Relaxed structures: amorphous Ge45As8Se28Te19

A learned potential made each cell by melting and quenching, and DFT then relaxed it at 0 K.

A cell of the glass, with its volume free (8 As, 45 Ge, 28 Se and 19 Te atoms), relaxed in r2SCAN+rVV10:
100
Lattice="14.209 0 0 0 14.209 0 0 0 14.209" pbc="T T T"
Ge 12.317 8.135 0.332
Te 3.691 8.362 0.281
Ge 5.688 6.479 0.547
Ge 11.553 3.421 0.761
Ge 8.261 9.561 0.793
Ge 5.799 12.878 0.891
Se 0.242 9.427 1.072
Ge 1.658 12.966 1.174
Te 12.46 12.25 1.295
Ge 1.503 7.157 1.455
Te 9.254 0.831 1.587
As 13.274 2.112 1.933
Te 5.75 3.632 1.869
Se 10.246 5.038 2.001
Te 10.498 9.166 2.12
As 6.294 9.847 2.268
Te 2.897 0.911 2.415
Ge 11.718 0.274 2.451
Se 1.947 4.307 2.924
As 6.193 7.48 2.856
Ge 5.317 0.02 3.044
Ge 13.717 10.62 3.195
Se 13.133 5.666 3.412
Se 1.751 11.771 3.395
Ge 8.92 3.469 3.547
Ge 4.157 4.596 3.693
As 2.252 8.085 3.712
Ge 8.597 7.024 3.785
Se 8.116 12.785 3.866
Ge 6.611 2.071 3.951
Ge 13.077 3.247 4.125
Ge 7.34 10.547 4.366
Ge 1.243 14.13 4.393
As 4.333 6.968 4.454
Te 11.935 13.376 4.828
Ge 0.638 6.635 4.922
Ge 11.374 6.816 4.858
Ge 1.209 3.163 5.02
Ge 10.819 3.076 5.113
Se 7.745 5.098 5.213
Ge 4.929 13.275 5.356
Te 4.942 10.618 5.481
Se 4.778 3.187 5.594
Te 8.73 8.876 5.766
Se 13.231 8.197 5.946
Ge 8.484 13.68 6.07
Ge 10.516 0.916 6.222
Se 2.795 13.872 6.38
Se 1.249 5.085 6.591
Ge 2.849 2.203 6.934
Te 11.245 4.9 6.949
Se 6.386 0.073 7.032
Ge 8.723 6.077 7.293
Se 9.399 11.85 7.301
Te 2.078 9.826 7.409
Te 5.239 6.962 7.715
Ge 12.018 7.728 8.243
Ge 4.871 9.689 8.219
Se 10.982 1.205 8.488
Ge 7.322 11.467 8.781
Se 12.347 10.089 8.907
Se 7.768 4.426 9.055
Te 14.051 13.115 9.132
Ge 10.532 13.122 9.426
Te 4.587 2.376 9.454
Ge 1.787 11.404 9.484
Ge 2.123 7.971 9.737
Te 4.127 12.54 9.675
Se 8.714 9.635 9.842
Se 0.289 2.871 9.921
Ge 6.477 6.318 9.873
Te 13.838 6.716 10.099
Ge 2.991 4.457 10.368
Ge 9.901 4.257 10.547
Te 7.976 13.514 10.526
Ge 1.073 0.678 10.582
Se 10.105 6.689 10.804
Ge 13.409 9.221 10.837
Ge 3.54 0.52 10.95
Ge 7.25 8.291 11.132
Se 5.098 9.346 11.247
As 1.454 9.922 11.402
Se 5.101 5.439 11.659
Ge 3.563 7.484 11.911
Ge 9.374 11.72 12.007
Ge 0.374 3.123 12.321
Se 11.151 13.48 12.287
Se 11.775 9.726 12.583
Se 2.579 3.84 12.774
Ge 13.088 12.086 12.788
Se 0.207 0.803 12.885
Te 8.464 3.999 12.976
Te 12.833 4.858 13.186
Ge 9.959 6.348 13.28
Ge 3.762 0.725 13.512
As 7.731 7.666 13.511
As 10.106 1.978 13.578
Se 6.246 0.646 13.783
Se 3.674 12.318 13.979
Se 7.963 11.745 14.091

A cell of the glass, with its volume free (8 As, 45 Ge, 28 Se and 19 Te atoms), relaxed in r2SCAN+rVV10:
100
Lattice="14.2247 0 0 0 14.2247 0 0 0 14.2247" pbc="T T T"
Te 2.951 9.61 0.109
Ge 6.078 7.992 0.197
Ge 12.988 1.491 0.568
Ge 9.522 1.65 0.829
Te 4.104 4.583 0.901
Ge 12.509 6.556 0.857
Ge 4.939 11.409 1.015
Se 8.41 7.437 1.142
Te 1.492 1.302 1.198
Ge 9.612 9.533 1.347
Ge 1.335 11.333 1.28
Se 9.588 4.186 1.37
Ge 5.945 2.861 1.601
Te 13.455 3.867 1.814
Ge 13.177 10.753 1.803
Ge 11.527 12.623 2.014
Se 4.842 0.676 2.095
Ge 6.975 13.415 2.569
Se 12.358 0.47 2.741
Se 8.53 1.198 3.109
Ge 6.74 6.771 3.051
Ge 7.766 3.669 3.249
Se 5.871 9.156 3.195
As 13.647 7.18 3.318
As 1.835 7.739 3.299
Se 2.403 11.777 3.352
Ge 12.694 9.387 3.825
Ge 10.213 9.796 3.767
Se 10.139 12.179 3.944
As 14.094 3.447 4.368
As 2.308 3.822 4.38
Ge 4.724 0.71 4.571
Ge 1.768 9.853 4.635
Te 10.615 3.332 4.821
Se 8.435 6.556 4.848
Se 6.137 13.11 4.91
Te 5.589 3.057 5.182
Ge 2.456 6.19 5.182
Ge 13.437 5.654 5.329
Ge 5.084 8.836 5.399
Se 2.639 0.328 5.646
Ge 8.87 8.723 5.615
Se 13.877 10.342 5.642
Se 4.778 6.484 5.788
Ge 10.119 1.041 6.236
Se 3.305 10.016 6.441
Ge 2.117 2.534 6.485
As 11.289 5.244 6.485
Te 12.908 14.129 6.472
Se 6.938 9.883 6.564
Ge 7.677 2.208 6.657
Se 0.834 6.365 6.934
Ge 14.049 2.1 7.46
As 9.321 12.321 7.56
Te 10.539 8.664 7.653
Te 7.703 4.678 7.818
Se 3.556 3.333 8.236
Ge 12.344 3.77 8.187
As 10.363 2.238 8.526
Ge 11.452 13.12 8.486
Se 6.493 1.176 8.598
Te 1.42 11.965 8.625
Ge 0.031 9.612 8.824
Ge 7.788 13.42 9.113
Ge 10.054 6.313 9.178
Ge 6.681 9.589 9.294
Ge 9.558 10.519 9.473
Te 5.595 12.031 9.469
Ge 6.35 6.539 9.575
Te 4.36 8.324 9.601
Se 0.459 1.325 9.664
Ge 8.121 2.935 9.884
Te 12.262 11.18 10.012
Ge 2.177 2.894 10.124
As 11.162 0.619 10.219
Ge 13.08 4.312 10.61
Te 12.417 6.927 10.553
Se 1.311 5.038 10.732
Se 9.062 14.025 11.084
Se 5.644 4.806 11.178
Ge 1.639 11.6 11.176
Te 8.731 7.524 11.358
Te 0.681 9.211 11.458
Se 3.442 1.949 11.9
Te 10.265 3.824 11.96
Ge 3.905 10.957 11.967
Se 0.271 13.251 12.368
Ge 10.905 6.373 12.703
Ge 6.811 6.145 12.762
Ge 0.222 4.407 13.096
Te 6.668 10.393 13.322
Ge 9.492 10.786 13.374
Se 4.154 13.084 13.382
Ge 8.264 4.27 13.595
Ge 2.384 3.192 13.674
Se 7.134 2.093 13.768
Se 0.465 6.654 13.938
Ge 1.849 13.305 14.096
Te 12.051 9.224 14.221
Se 10.336 12.969 14.204

A cell of the glass, with its volume free (8 As, 45 Ge, 28 Se and 19 Te atoms), relaxed in r2SCAN+rVV10:
100
Lattice="14.1518 0 0 0 14.1518 0 0 0 14.1518" pbc="T T T"
Se 6.252 6.963 0.337
Se 9.24 9.901 0.342
Ge 10.422 4.373 0.397
Te 7.295 13.48 0.37
As 12.234 0.633 0.862
Ge 10.174 1.943 1.093
Ge 13.818 2.492 1.31
Se 6.486 3.138 1.403
Ge 11.196 11.116 1.527
Ge 7.63 11.188 1.51
Ge 5.322 10.271 1.589
Ge 3.334 2.536 1.79
Te 12.952 4.93 1.835
Te 9.223 6.036 2.045
Te 1.828 8.846 2.132
Ge 1.785 11.481 2.052
Se 11.883 8.812 2.198
Te 2.64 5.239 2.275
Te 4.122 12.534 2.419
Se 1.152 1.826 3.224
Ge 6.244 4.487 3.369
Ge 4.722 6.447 3.464
Ge 10.252 2.33 3.565
Ge 4.434 9.034 3.649
Ge 13.708 9.373 3.581
Te 13.963 12.001 3.659
Ge 8.172 11.079 3.893
Se 8.135 1.261 4.046
Te 4.774 2.383 4.233
Ge 10.234 4.883 4.301
Ge 1.492 3.962 4.412
Te 7.348 8.62 4.476
Te 10.579 11.335 4.717
Se 11.812 0.923 4.766
Se 7.833 4.706 5.237
Se 6.737 12.344 5.336
Ge 4.064 5.833 5.802
Ge 13.102 8.427 5.846
Se 2.376 7.514 5.867
Te 13.613 4.426 5.976
Se 2.626 11.042 6.009
Ge 9.959 13.668 5.967
Ge 7.992 2.395 6.13
As 3.243 3.499 6.074
Ge 3.791 13.181 6.14
As 10.687 7.95 6.16
Ge 6.343 10.19 6.433
Ge 0.38 6.732 6.87
Te 1.591 0.588 6.99
Se 10.035 2.655 7.328
Se 13.395 10.326 7.262
Se 5.738 6.493 7.368
As 6.051 1.726 7.464
Ge 4.09 9.987 7.65
Ge 10.904 10.044 7.579
Se 8.014 9.891 8.156
As 10.828 12.452 8.189
Ge 10.837 6.833 8.404
Se 4.613 12.483 8.493
Ge 6.706 13.755 8.674
As 0.272 13.273 8.836
Te 12.489 0.953 8.867
As 12.584 5.162 8.935
Se 8.694 5.942 8.948
Ge 3.316 1.291 9.017
Ge 8.561 12.083 9.05
Ge 0.063 7.034 9.327
Ge 9.189 3.655 9.411
Ge 4.739 6.62 9.534
Ge 6.786 2.751 9.581
Se 2.726 3.69 9.551
Se 10.898 8.8 9.825
Ge 13.414 9.383 9.995
Ge 2.425 7.387 10.163
Ge 4.918 4.284 10.295
Te 2.311 10.01 10.384
Ge 11.535 3.694 10.634
Se 6.144 8.173 10.678
Te 1.641 0.097 10.822
Se 6.453 0.727 10.832
As 13.524 2.091 11.012
Se 7.995 11.509 11.255
Te 12.398 12.304 11.379
Se 9.872 0.791 11.758
Ge 12.199 0.565 12.511
Se 11.615 5.311 12.545
Se 2.799 6.874 12.534
Se 4.648 3.761 12.619
Se 8.5 4.391 12.611
Ge 4.99 7.972 12.73
Te 13.379 8.58 12.733
Ge 9.471 12.55 12.935
Ge 1.86 9.463 13.066
Se 4.768 10.251 13.367
Ge 8.342 1.761 13.47
Te 1.219 2.918 13.462
Ge 14.065 5.475 13.492
Ge 6.476 4.714 13.737
Ge 12.913 11.048 13.663
Te 1.155 12.245 13.802

A cell of the glass, with its volume free (8 As, 45 Ge, 28 Se and 19 Te atoms), relaxed in r2SCAN+rVV10:
100
Lattice="14.1812 0 0 0 14.1812 0 0 0 14.1812" pbc="T T T"
Se 1.963 9.791 0.432
Ge 5.506 11.612 0.822
Ge 3.838 0.641 0.97
Se 0.828 2.508 0.952
Ge 4.15 6.613 0.982
Se 10.371 0.739 1.154
As 1.697 6.402 1.249
Ge 10.507 11.15 1.185
Te 13.066 10.922 1.657
Se 6.284 1.108 1.829
Te 5.073 4.426 1.823
Ge 12.277 8.412 1.965
Te 11.911 3.901 2.052
Te 9.719 8.883 2.25
Ge 9.343 13.081 2.194
Se 5.431 8.187 2.309
Ge 6.865 13.008 2.426
Te 3.344 11.769 2.566
As 9.418 4.56 2.817
Te 13.862 14.147 3.324
Ge 11.196 1.449 3.439
As 13.725 5.05 3.636
Se 13.542 7.526 3.756
Te 3.338 1.844 3.917
Se 8.68 2.617 4.038
Ge 3.84 13.573 4.509
Ge 0.713 2.12 4.62
Ge 5.062 8.408 4.618
Ge 1.582 10.559 4.741
Te 9.96 6.191 4.781
Se 2.625 8.149 4.773
Te 10.017 12.901 4.801
Ge 6.228 12.974 4.838
Ge 12.665 12.782 5.195
Te 6.611 10.39 5.296
Ge 12.231 5.117 5.58
Te 13.129 10.294 5.609
Se 2.011 4.823 5.927
Se 12.006 2.833 6.123
Se 6.01 6.857 6.132
Ge 7.959 0.152 6.261
Ge 9.547 2.289 6.367
Ge 2.761 13.466 6.731
As 0.973 1.092 6.942
Ge 2.13 6.992 6.933
Se 9.896 9.795 7.233
Te 2.66 10.934 7.164
Te 5.635 2.081 7.296
Ge 13.106 13.899 7.414
Ge 9.336 7.387 7.585
Ge 13.081 6.143 7.728
As 0.181 8.21 7.724
Se 8.618 4.093 7.759
Ge 5.704 8.655 7.886
Ge 1.827 3.46 7.961
Ge 4.499 14.174 8.325
Se 11.121 0.466 8.521
Ge 8.064 13.133 8.558
Se 13.812 12.073 8.807
Se 5.818 12.263 8.842
Se 14.143 4.463 9.108
Te 3.638 6.957 9.062
Ge 10.724 3.905 9.214
Se 11.182 6.431 9.206
Ge 9.506 11.063 9.174
Ge 4.096 3.312 9.349
Se 7.522 7.498 9.365
Ge 7.252 3.111 9.834
Ge 11.838 11.528 10.03
Ge 1.16 7.892 10.161
Se 7.885 0.638 10.416
Se 3.674 1.017 10.353
Se 12.57 9.289 10.479
Ge 8.382 9.352 10.696
Te 2.223 10.413 10.725
Ge 1.419 13.696 10.718
Ge 11.506 0.681 10.944
Te 13.934 1.755 11.274
Se 9.317 4.078 11.282
Se 6.698 10.644 11.77
Ge 9.522 1.75 12.131
As 12.123 12.712 12.148
Se 2.956 4.166 12.349
Se 9.42 7.827 12.251
Ge 11.395 9.128 12.547
Se 6.418 2.912 12.799
Te 13.05 5.286 12.754
Ge 3.901 10.199 12.899
Ge 0.408 11.047 12.909
As 10.236 11.318 12.906
Te 5.15 7.676 12.951
Te 5.056 13.384 13.076
Se 1.552 13.285 13.283
As 1.187 7.822 13.466
Ge 7.277 0.751 13.642
Ge 13.766 0.685 13.828
Ge 4.312 2.886 13.95
Ge 1.16 4.51 13.904
Ge 12.94 7.669 13.891
Ge 6.973 9.584 14.023

A cell of the glass, with its volume free (8 As, 45 Ge, 28 Se and 19 Te atoms), relaxed in r2SCAN+rVV10:
100
Lattice="14.0174 0 0 0 14.0174 0 0 0 14.0174" pbc="T T T"
Te 3.011 8.166 0.218
Ge 13.654 10.223 0.155
Te 10.984 9.46 0.345
Ge 13.576 12.895 0.596
Te 1.196 0.991 0.67
Ge 4.663 10.267 0.681
As 4.857 5.545 1.007
Ge 6.445 7.47 1.233
Ge 6.49 12.693 1.345
Ge 10.728 0.056 1.602
Se 2.939 11.717 1.746
Ge 8.293 4.529 1.788
Se 8.188 0.436 1.876
Se 6.101 3.658 1.95
Ge 10.484 11.488 1.946
Se 1.502 4.876 2.068
Se 8.554 6.831 2.227
As 3.23 8.271 2.949
As 5.523 9.155 2.861
Ge 1.339 10.083 2.905
Te 8.123 10.859 2.897
Ge 3.444 5.806 3.074
Se 13.234 2.438 3.303
Ge 12.97 13.095 3.255
Te 12.021 6.32 3.353
Te 9.561 3.1 3.536
Se 12.227 10.822 3.542
Se 5.357 13.746 3.517
Ge 13.939 4.674 3.845
Ge 4.273 11.551 3.931
Ge 7.788 13.351 4.187
As 1.183 13.773 4.28
Ge 6.902 2.717 4.564
Se 11.119 13.872 4.76
As 2.018 11.607 5.045
Ge 10.209 5.229 5.169
Ge 12.325 1.789 5.386
Se 0.415 7.924 5.449
As 3.868 5.263 5.514
Te 6.884 5.257 5.501
Se 3.878 1.651 5.9
Ge 1.222 4.949 5.931
Te 4.301 7.87 6.084
Ge 11.898 8.405 6.109
Ge 9.688 11.259 6.17
Te 8.769 8.651 6.621
Te 0.221 0.38 6.69
Se 11.386 3.505 6.66
Ge 1.808 2.561 6.792
Te 5.471 10.989 6.769
Se 7.504 1.487 6.98
Ge 1.937 8.239 7.202
Ge 3.222 12.343 7.227
Te 12.182 10.959 7.295
Ge 7.755 3.981 7.805
Ge 5.279 1.618 7.853
Ge 13.774 5.498 7.887
Se 11.815 6.832 8.018
Te 1.612 10.51 8.496
Se 8.723 12.099 8.473
Se 11.093 0.607 8.709
Se 5.38 3.895 8.762
Ge 8.157 9.724 8.937
Se 1.677 6.587 8.969
Se 2.109 3.005 9.157
Ge 11.029 12.248 9.426
As 4.543 13.782 9.412
Ge 5.804 10.521 9.604
Ge 13.316 3.855 9.729
Se 4.464 8.413 9.954
Te 7.427 6.19 10.109
Ge 12.75 1.467 10.189
Ge 2.493 0.916 10.31
Se 9.998 8.997 10.404
Se 0.419 13.74 10.404
Te 10.805 4.506 10.514
Ge 13.955 8.327 10.531
Se 7.922 1.993 10.671
Ge 2.374 9.503 10.874
Ge 6.262 3.925 11.224
Ge 6.19 0.319 11.311
Se 13.31 10.662 11.732
Ge 5.378 6.974 11.849
Ge 10.798 11.105 11.902
Te 3.017 11.861 11.935
Ge 0.163 4.56 11.971
Ge 9.053 7.324 12.004
Ge 11.313 2.208 12.099
Ge 5.618 10.688 12.283
Te 7.701 12.446 12.337
Te 2.67 4.243 12.578
Se 13.767 6.855 12.569
Ge 2.732 1.625 12.679
Ge 8.923 1.799 13.015
Ge 11.092 5.705 12.994
As 7.044 8.477 13.043
Se 11.654 13.615 13.288
Te 5.131 1.154 13.542
Se 8.777 4.298 13.459
Se 12.714 3.512 13.651

A cell of the glass, with its volume free (8 As, 45 Ge, 28 Se and 19 Te atoms), relaxed in r2SCAN+rVV10:
100
Lattice="14.0272 0 0 0 14.0272 0 0 0 14.0272" pbc="T T T"
Se 9.351 2.38 0.046
Ge 13.689 9.02 0.047
Se 1.833 5.342 0.162
Ge 5.765 4.668 0.319
Se 7.99 12.663 0.39
Ge 8.226 4.399 0.583
Te 12.187 13.237 0.896
Ge 3.404 12.456 0.952
Se 5.79 6.952 1.237
Ge 6.611 0.827 1.28
Ge 13.151 2.473 1.335
Se 12.428 6.392 1.621
Ge 6.821 10.834 1.7
Ge 0.159 4.713 1.812
Ge 8.558 8.938 1.784
Ge 9.853 12.766 1.888
Se 4.375 3.495 1.98
Ge 10.65 2.709 2.153
Te 1.613 8.417 2.166
Ge 12.524 10.175 2.244
Se 0.826 1.16 2.369
Se 4.755 13.659 2.615
Ge 2.427 10.894 2.704
Te 9.148 5.154 2.965
Ge 3.606 5.711 2.953
Se 10.172 10.626 3.035
Ge 6.928 6.529 3.317
Ge 13.171 7.983 3.304
Te 9.683 0.639 3.626
Ge 6.231 12.079 3.828
Se 1.349 4.768 3.902
Te 0.17 11.739 3.882
Ge 6.146 3.104 4.013
Se 7.614 8.595 4.129
Ge 13.302 0.669 4.366
Te 4.248 10.334 4.447
Se 5.501 5.41 4.901
Se 12.535 3.163 4.967
As 12.882 6.793 5.403
Se 4.431 1.982 5.463
Se 1.255 0.68 5.817
Ge 8.564 2.931 5.757
Se 2.922 7.264 5.945
Ge 10.812 8.293 5.952
Ge 0.9 3.06 6.09
Ge 0.317 10.381 6.157
Se 8.8 11.293 6.342
Ge 0.697 7.936 6.427
Se 11.963 10.602 6.41
Ge 10.925 2.396 6.621
As 11.709 0.077 7.068
Te 7.523 0.793 7.093
As 5.16 12.252 7.165
Te 8.884 5.113 7.364
Ge 5.279 2.306 7.637
Te 6.495 8.132 7.757
Ge 7.001 10.761 7.826
Ge 9.562 13.125 7.782
Ge 3.785 8.402 7.896
As 1.143 11.931 7.855
Ge 3.344 10.827 8.104
As 11.393 4.37 8.157
Ge 5.598 4.675 8.494
Se 0.263 7.546 8.727
Te 10.582 7.98 8.692
Ge 11.748 10.317 8.873
Te 2.944 4.582 9.15
Se 3.807 1.073 9.153
Te 13.88 2.677 9.175
Ge 12.234 0.687 9.403
Ge 2.491 7.098 9.547
Ge 5.017 13.054 9.498
As 0.048 10.734 9.755
As 10.233 12.027 9.906
Ge 7.983 11.13 10.081
Ge 7.206 7.425 10.359
Se 3.852 11.165 10.433
As 10.687 3.925 10.526
Te 9.993 1.416 10.589
Ge 13.383 12.927 10.716
Te 6.659 3.481 10.767
Ge 8.563 5.285 10.803
Te 6.987 13.302 11.142
Se 13.257 5.866 11.348
Te 1.66 13.985 11.373
Se 5.19 7.019 11.491
Ge 1.168 2.671 11.618
Se 7.861 9.347 11.619
Se 2.361 8.078 11.727
Ge 4.549 4.617 12.066
Te 11.379 9.579 12.61
Ge 12.656 11.816 12.783
Se 13.056 2.227 12.911
Ge 11.801 4.516 12.856
Ge 0.584 6.977 12.892
Te 4.995 1.256 13.146
Se 8.98 6.127 13.055
Se 0.84 10.99 13.341
Ge 2.473 0.634 14.008
Te 4.87 10.537 13.983
